Relaxed surfaces of CaYFeO4 (Cmc21)

Miller indices refer to the conventional cell with roughly a = 5.4 Å, b = 11.8 Å, c = 5.5 Å. A slab's termination, or an adsorbate's site, needn't be the most stable one. Unless it was free, the lattice is the bulk crystal's, which may come from another functional.

A (100) slab (8 Ca, 8 Fe, 32 O and 8 Y atoms), relaxed in r2SCAN+U with the first 24 atoms held:
56
Lattice="5.5637 0 0 0 11.663 0 0 0 25.9459" pbc="T T F"
O 0.409 0.927 11.638
Ca 2.693 1.22 11.638
Fe 0.026 2.867 11.638
Y 2.895 4.563 11.638
O 5.069 5.028 11.638
O 2.287 6.635 11.638
Y 0.113 7.1 11.638
Fe 2.808 8.796 11.638
Ca 5.475 10.443 11.638
O 3.191 10.736 11.638
O 4.205 2.616 12.988
O 1.423 3.215 12.958
O 4.205 8.448 12.958
O 1.423 9.047 12.988
O 2.287 0.804 14.307
Y 0.113 1.268 14.307
Fe 2.808 2.964 14.307
Ca 5.475 4.612 14.307
O 3.191 4.904 14.307
O 0.409 6.759 14.307
Ca 2.693 7.051 14.307
Fe 0.026 8.699 14.307
Y 2.895 10.395 14.307
O 5.069 10.859 14.307
O 4.629 2.701 7.938
O 1.847 8.962 7.937
Fe 3.017 2.866 8.915
Fe 0.235 8.797 8.915
O 2.322 0.9 9.005
O 5.104 10.762 9.005
Ca 5.384 4.656 9.097
Ca 2.602 7.007 9.097
Y 0.121 1.245 9.162
Y 2.903 10.417 9.162
O 3.094 4.824 9.255
O 0.312 6.838 9.255
O 1.268 3.125 10.12
O 4.05 8.538 10.119
O 4.084 2.589 10.46
O 1.302 9.073 10.46
O 1.302 3.242 15.486
O 4.084 8.42 15.486
O 4.05 2.706 15.827
O 1.268 8.957 15.826
O 0.312 1.007 16.691
O 3.094 10.656 16.691
Ca 2.602 1.175 16.848
Y 2.903 4.586 16.784
Y 0.121 7.077 16.784
Ca 5.384 10.488 16.849
O 5.104 4.931 16.941
O 2.322 6.732 16.941
Fe 0.235 2.965 17.031
Fe 3.017 8.698 17.031
O 1.847 3.13 18.009
O 4.629 8.532 18.008

A (100) slab (8 Ca, 8 Fe, 32 O and 8 Y atoms, net moment 1.2 μB), relaxed in r2SCAN+U with the first 28 atoms held:
56
Lattice="5.5637 0 0 0 11.663 0 0 0 24.6562" pbc="T T F"
O 4.205 2.616 10.349
O 1.423 3.215 10.319
O 4.205 8.448 10.319
O 1.423 9.047 10.349
O 2.287 0.804 11.668
Y 0.113 1.268 11.668
Fe 2.808 2.964 11.668
Ca 5.475 4.612 11.668
O 3.191 4.904 11.668
O 0.409 6.759 11.668
Ca 2.693 7.051 11.668
Fe 0.026 8.699 11.668
Y 2.895 10.395 11.668
O 5.069 10.859 11.668
O 4.205 2.616 12.988
O 1.423 3.215 13.018
O 4.205 8.448 13.018
O 1.423 9.047 12.988
O 0.409 0.927 14.337
Ca 2.693 1.22 14.337
Fe 0.026 2.867 14.337
Y 2.895 4.563 14.337
O 5.069 5.028 14.337
O 2.287 6.635 14.337
Y 0.113 7.1 14.337
Fe 2.808 8.796 14.337
Ca 5.475 10.443 14.337
O 3.191 10.736 14.337
O 4.196 2.868 7.87
O 1.436 3.149 7.86
O 4.218 8.515 7.859
O 1.413 8.792 7.869
Ca 2.689 1.253 8.947
Fe 0.046 2.908 8.897
Fe 2.828 8.756 8.896
Ca 5.47 10.41 8.942
Y 2.95 4.516 9.067
Y 0.169 7.145 9.062
O 0.376 0.985 9.298
O 5.143 5.016 9.251
O 2.359 6.642 9.256
O 3.16 10.682 9.306
O 4.256 2.555 15.758
O 1.323 3.172 15.756
O 4.076 8.49 15.797
O 1.512 9.105 15.815
Y 2.997 10.531 16.631
Y 0.2 1.211 16.678
Ca 2.611 6.941 16.728
Ca 5.4 4.67 16.758
O 3.151 4.842 16.809
O 0.371 6.809 16.782
O 2.359 0.893 16.943
O 5.141 10.795 16.898
Fe 0.022 8.717 17.03
Fe 2.814 2.935 17.11

A (100) slab (8 Ca, 8 Fe, 32 O and 8 Y atoms, net moment 0.7 μB), relaxed in r2SCAN+U with the first 28 atoms held:
56
Lattice="5.5637 0 0 0 11.663 0 0 0 24.6562" pbc="T T F"
O 4.205 2.616 10.349
O 1.423 3.215 10.319
O 4.205 8.448 10.319
O 1.423 9.047 10.349
O 2.287 0.804 11.668
Y 0.113 1.268 11.668
Fe 2.808 2.964 11.668
Ca 5.475 4.612 11.668
O 3.191 4.904 11.668
O 0.409 6.759 11.668
Ca 2.693 7.051 11.668
Fe 0.026 8.699 11.668
Y 2.895 10.395 11.668
O 5.069 10.859 11.668
O 4.205 2.616 12.988
O 1.423 3.215 13.018
O 4.205 8.448 13.018
O 1.423 9.047 12.988
O 0.409 0.927 14.337
Ca 2.693 1.22 14.337
Fe 0.026 2.867 14.337
Y 2.895 4.563 14.337
O 5.069 5.028 14.337
O 2.287 6.635 14.337
Y 0.113 7.1 14.337
Fe 2.808 8.796 14.337
Ca 5.475 10.443 14.337
O 3.191 10.736 14.337
O 4.219 2.831 7.87
O 1.396 3.163 7.863
O 4.228 8.523 7.851
O 1.391 8.753 7.868
Fe 0.035 2.929 8.898
Fe 2.833 8.785 8.898
Ca 5.451 10.4 8.911
Ca 2.702 1.25 8.962
Y 0.188 7.152 9.034
Y 2.928 4.51 9.076
O 0.359 1.066 9.242
O 5.167 4.916 9.211
O 2.33 6.561 9.286
O 3.173 10.743 9.345
O 4.271 2.551 15.777
O 1.313 3.173 15.768
O 4.093 8.491 15.773
O 1.492 9.11 15.783
Y 0.205 1.175 16.655
Ca 5.4 4.696 16.746
Ca 2.617 6.965 16.742
Y 2.988 10.492 16.65
O 3.15 4.839 16.81
O 0.367 6.823 16.814
O 2.361 0.886 16.934
O 5.144 10.778 16.935
Fe 2.809 2.933 17.088
Fe 0.026 8.729 17.086

A (001) slab (4 Ca, 4 Fe, 16 O and 4 Y atoms), relaxed in r2SCAN+U with the first 12 atoms held:
28
Lattice="5.3379 0 0 -2.6689 5.8315 0 0 0 26.4275" pbc="T T F"
O 2.669 0.804 11.296
Ca 0 1.22 11.702
Fe 2.669 2.964 11.818
Y 0 4.563 11.904
O 2.669 4.904 12.2
O 1.349 2.616 13.214
O 3.988 2.616 13.214
O 0 5.028 14.078
Ca 2.669 4.612 14.484
Fe 0 2.867 14.599
Y 2.669 1.268 14.686
O 0 0.927 14.982
O 3.368 2.758 8.07
O 0.117 4.861 8.67
Ca 2.43 4.615 8.919
Fe -0.312 2.984 8.979
Y 2.41 1.145 9.133
O 0.182 1.035 9.154
O 1.362 3.139 10.39
O -1.207 3.187 10.631
O 1.32 3.409 15.885
O -1.389 3.068 16.023
O 2.677 0.88 16.995
Ca -0.183 1.037 17.291
Fe 2.339 2.935 17.418
Y -0.265 4.474 17.358
O 2.967 4.7 17.887
O 0.69 2.82 18.367

A (131) slab (8 Ca, 8 Fe, 32 O and 8 Y atoms), relaxed in r2SCAN+U with the first 22 atoms held:
56
Lattice="7.7103 0 0 -2.1671 8.2091 0 0 0 25.9502" pbc="T T F"
O 3.628 1.759 11.397
Y 3.617 4.466 11.432
Ca -0.383 4.599 11.367
Fe 5.562 1.948 11.564
Fe 1.707 2.017 11.632
Ca 5.32 7.687 11.716
O -0.227 2.185 11.819
Y 1.61 7.624 11.849
O 3.179 6.234 12.591
O 1.801 0.419 12.75
O 5.186 3.737 12.828
O -0.024 5.881 13.122
O 5.656 0.845 13.172
O 1.983 3.209 13.186
Ca 3.632 1.888 14.103
O 5.476 7.257 14.133
Y -0.078 1.755 14.168
Fe -0.3 7.446 14.3
Fe 3.555 7.515 14.368
Ca 1.624 4.976 14.452
Y 5.624 4.913 14.585
O 1.621 7.683 14.555
O 3.627 0.042 7.955
O 1.393 2.714 7.96
O 5.407 6.72 8.08
O -0.324 4.823 8.707
Ca 3.235 7.137 8.709
Y -0.212 7.188 8.696
Fe 1.55 4.393 8.764
Ca 3.431 2.015 8.885
O 3.446 4.719 8.886
Fe 5.42 5.018 8.929
Y -0.182 2.035 9.284
O 5.576 3.1 9.827
O 1.317 0.623 10.046
O 1.323 6.378 10.166
O 5.896 0.417 10.336
O 1.574 3.535 10.466
O 5.404 5.716 10.719
O -0.354 3.641 15.159
O 3.639 5.844 15.349
O 1.459 0.977 15.531
O 6.013 0.558 15.889
O 3.762 3.152 15.999
O -0.217 6.372 16.121
Ca 5.45 7.402 16.818
Y 1.827 7.351 16.894
Fe -0.199 4.427 16.981
Fe 3.684 4.961 17.042
Y 2.004 2.294 17.146
O 1.737 4.679 17.085
O 5.611 4.728 17.097
Ca 5.457 2.213 17.319
O -0.075 2.711 17.817
O 3.524 0.954 17.885
O 3.609 6.625 17.921

A (111) slab (6 Ca, 6 Fe, 24 O and 6 Y atoms), relaxed in r2SCAN+U with the first 16 atoms held:
42
Lattice="6.4132 0 0 -2.2214 7.3833 0 0 0 26.0847" pbc="T T F"
O 2.94 0.933 11.12
O 2.374 4.789 11.308
Ca 3.083 7.116 11.677
Y 4.149 3.26 11.794
O -0.38 4.285 12.044
O -1.378 7.329 12.677
Fe 2.607 0.765 13.034
O 1.817 2.547 12.969
Fe 1.584 4.483 13.064
O 1.251 6.402 13.157
O 4.571 1.748 13.369
O 3.349 4.725 13.924
Ca -1.112 5.688 14.27
Y 0.043 1.857 14.418
O 0.719 4.124 14.777
O 2.374 0.596 14.965
O 4.687 1.576 7.599
Ca 5.261 3.572 8.418
Y 6.122 0.275 8.502
O 1.699 0.802 8.81
Fe 3.491 1.231 9.12
O 0.732 4.336 9.199
Fe 2.549 4.872 9.435
O 4.489 5.648 9.431
O 1.985 6.728 9.371
O 3.359 3.143 9.551
O 5.596 1.622 10.226
Y 0.009 6.077 10.553
Ca 1.162 2.48 10.663
Y 1.827 6.554 15.401
Ca 3.094 2.936 15.511
O 3.838 7.279 15.746
O -0.214 5.922 16.539
O 1.011 2.246 16.644
Fe 0.512 4.117 16.67
O 2.298 4.848 16.906
Fe 1.861 0.499 16.997
O 5.026 3.571 16.95
O 3.682 0.737 17.201
Y 4.233 5.618 17.469
Ca 5.546 1.525 17.848
O 0.647 0.015 18.466
